Relaxed structures: Fm-3m Ni(110) on Im-3m W(100)

6 cells of Ni(110) on 5 of W(100), with [1-10] along [02-1]; the film is strained by +1.8% and −4.0% in the plane and +1.2% along its normal. The learned potential PET-MAD placed the film on the substrate, for up to three pairs of terminations. DFT then relaxed up to 6 Å on each side of the interface, with the rest of the substrate held and the rest of the film rigid, and the same atoms of each slab alone.

The interface (Ni60W40), relaxed in r2SCAN+rVV10:
100
Lattice="3.1589 6.3177 0 -6.3177 3.1589 0 0 0 38.4" pbc="T T F"
W -1.573 1.579 7.244
W -4.732 4.738 7.244
W -1.573 4.738 7.244
W 1.586 4.738 7.244
W -1.573 7.897 7.244
W -6.315 3.159 8.639
W -3.156 3.159 8.639
W 0.002 3.159 8.639
W -3.156 6.318 8.639
W 0.002 6.318 8.639
W -1.579 1.58 10.289
W -4.738 4.738 10.289
W -1.579 4.738 10.289
W 1.58 4.738 10.289
W -1.579 7.897 10.289
W 0 0 11.833
W -3.159 3.159 11.833
W 0 3.159 11.833
W -3.159 6.318 11.833
W 0 6.318 11.833
W -1.575 1.576 13.428
W -4.74 4.738 13.424
W -1.578 4.744 13.424
W 1.576 4.747 13.431
W -1.579 7.899 13.428
W -3.144 3.159 15.006
W -0.001 3.164 15.001
W -3.178 6.327 15.011
W 0.004 6.325 15.029
W 3.154 6.319 15.03
W -1.579 1.542 16.622
W -4.752 4.71 16.575
W -1.574 4.783 16.571
W 1.583 4.792 16.632
W -1.58 7.9 16.586
W -0.006 3.188 18.048
W -2.991 3.257 18.152
W -3.357 6.231 18.183
W -6.051 3.025 18.341
W -0.249 6.441 18.329
Ni -1.394 1.357 19.357
Ni 1.394 4.995 19.409
Ni -2.061 6.899 20.034
Ni -4.166 2.593 20.055
Ni -3.09 4.738 20.075
Ni 0.065 3.109 20.271
Ni 0.153 7.034 21.04
Ni -3.216 8.777 21.025
Ni -0.968 5.006 21.131
Ni -2.053 2.89 21.204
Ni -5.2 4.458 21.185
Ni -4.15 6.592 21.196
Ni -0.995 1.063 22.346
Ni 1.114 5.269 22.344
Ni -4.154 2.619 22.416
Ni -3.093 4.742 22.438
Ni -2.039 6.861 22.396
Ni 0.06 3.169 22.553
Ni -5.196 4.467 23.643
Ni -0.999 5.024 23.631
Ni -4.138 6.586 23.645
Ni 0.074 7.105 23.603
Ni -3.111 8.701 23.597
Ni -2.057 2.904 23.651
Ni -0.992 1.059 24.849
Ni 1.115 5.272 24.849
Ni -4.154 2.632 24.866
Ni 0.06 3.167 24.913
Ni -3.097 4.746 24.884
Ni -2.043 6.859 24.858
Ni -2.045 2.903 26.079
Ni -5.204 4.482 26.079
Ni -0.992 5.009 26.079
Ni -4.151 6.588 26.079
Ni 0.061 7.115 26.079
Ni -3.098 8.694 26.079
Ni -0.992 1.06 27.32
Ni -4.151 2.64 27.32
Ni 0.061 3.166 27.32
Ni -3.098 4.746 27.32
Ni 1.114 5.272 27.32
Ni -2.045 6.852 27.32
Ni -2.045 2.903 28.562
Ni -5.204 4.482 28.562
Ni -0.992 5.009 28.562
Ni -4.151 6.588 28.562
Ni 0.061 7.115 28.562
Ni -3.098 8.694 28.562
Ni -0.992 1.06 29.803
Ni -4.151 2.64 29.803
Ni 0.061 3.166 29.803
Ni -3.098 4.746 29.803
Ni 1.114 5.272 29.803
Ni -2.045 6.852 29.803
Ni -2.045 2.903 31.044
Ni -5.204 4.482 31.044
Ni -0.992 5.009 31.044
Ni -4.151 6.588 31.044
Ni 0.061 7.115 31.044
Ni -3.098 8.694 31.044

The strained slab of Fm-3m Ni(110) alone (Ni60), relaxed in r2SCAN+rVV10:
60
Lattice="3.1589 6.3177 0 -6.3177 3.1589 0 0 0 25.6" pbc="T T F"
Ni -1 1.062 7.385
Ni -4.159 2.642 7.385
Ni 0.053 3.168 7.385
Ni -3.106 4.747 7.385
Ni 1.106 5.274 7.385
Ni -2.053 6.853 7.385
Ni -2.053 2.905 8.488
Ni -5.212 4.484 8.488
Ni -1 5.011 8.488
Ni -4.159 6.59 8.488
Ni 0.053 7.117 8.488
Ni -3.106 8.696 8.488
Ni -1 1.062 9.74
Ni -4.159 2.641 9.74
Ni 0.053 3.168 9.74
Ni -3.106 4.747 9.74
Ni 1.106 5.274 9.74
Ni -2.053 6.853 9.74
Ni -2.053 2.905 10.972
Ni -5.212 4.484 10.972
Ni -1 5.011 10.972
Ni -4.159 6.59 10.972
Ni 0.053 7.117 10.972
Ni -3.106 8.696 10.972
Ni -1 1.062 12.193
Ni -4.159 2.642 12.193
Ni 0.053 3.168 12.193
Ni -3.106 4.747 12.193
Ni 1.106 5.274 12.193
Ni -2.053 6.853 12.193
Ni -2.053 2.905 13.421
Ni -5.211 4.484 13.421
Ni -1 5.011 13.421
Ni -4.159 6.59 13.421
Ni 0.053 7.117 13.421
Ni -3.106 8.696 13.421
Ni -1 1.062 14.662
Ni -4.159 2.642 14.662
Ni 0.053 3.168 14.662
Ni -3.106 4.747 14.662
Ni 1.106 5.274 14.662
Ni -2.053 6.853 14.662
Ni -2.053 2.905 15.903
Ni -5.211 4.484 15.903
Ni -1 5.011 15.903
Ni -4.159 6.59 15.903
Ni 0.053 7.117 15.903
Ni -3.106 8.696 15.903
Ni -1 1.062 17.145
Ni -4.159 2.642 17.145
Ni 0.053 3.168 17.145
Ni -3.106 4.747 17.145
Ni 1.106 5.274 17.145
Ni -2.053 6.853 17.145
Ni -2.053 2.905 18.386
Ni -5.211 4.484 18.386
Ni -1 5.011 18.386
Ni -4.159 6.59 18.386
Ni 0.053 7.117 18.386
Ni -3.106 8.696 18.386
